Relaxed surfaces of Mo2V2O11 (C2/m)

Miller indices refer to the conventional cell with roughly a = 26.5 Å, b = 3.6 Å, c = 4.1 Å, beta = 90.5°. A slab's termination, or an adsorbate's site, needn't be the most stable one. Unless it was free, the lattice is the bulk crystal's, which may come from another functional.

A (001) slab (6 Mo, 33 O and 6 V atoms), relaxed in r2SCAN+U:
45
Lattice="3.6744 0 0 1.8372 13.0984 0 0 0 27.1326" pbc="T T F"
O 1.837 7.679 7.232
O 3.674 1.783 7.261
V 1.837 7.688 8.793
Mo 3.674 1.861 8.921
O 3.674 3.75 9.186
O 3.674 7.298 9.213
O 1.837 9.414 9.228
O 1.837 1.838 9.344
O 1.837 5.766 9.332
O 3.674 11.202 9.32
O 1.837 13.04 9.312
V 3.674 5.426 9.772
Mo 1.837 11.243 9.765
O 3.674 5.354 11.346
O 3.674 1.848 11.48
O 1.837 7.746 11.535
O 1.837 11.221 11.456
V 1.837 7.691 13.111
Mo 3.674 1.859 13.171
O 3.674 3.718 13.535
O 3.674 7.326 13.518
O 3.674 0.005 13.566
O 1.837 1.871 13.559
O 1.837 5.783 13.615
O 1.837 9.391 13.598
O 3.674 11.238 13.574
V 3.674 5.419 14.021
Mo 1.837 11.25 13.961
O 3.674 5.363 15.597
O 3.674 1.889 15.677
O 1.837 11.262 15.652
O 1.837 7.756 15.787
Mo 3.674 1.866 17.367
V 1.837 7.683 17.361
O 3.674 0.069 17.82
O 1.837 1.907 17.813
O 3.674 7.344 17.8
O 3.674 11.271 17.789
O 3.674 3.696 17.905
O 1.837 5.811 17.92
O 1.837 9.359 17.947
Mo 1.837 11.248 18.212
V 3.674 5.421 18.34
O 3.674 5.431 19.9
O 1.837 11.326 19.871
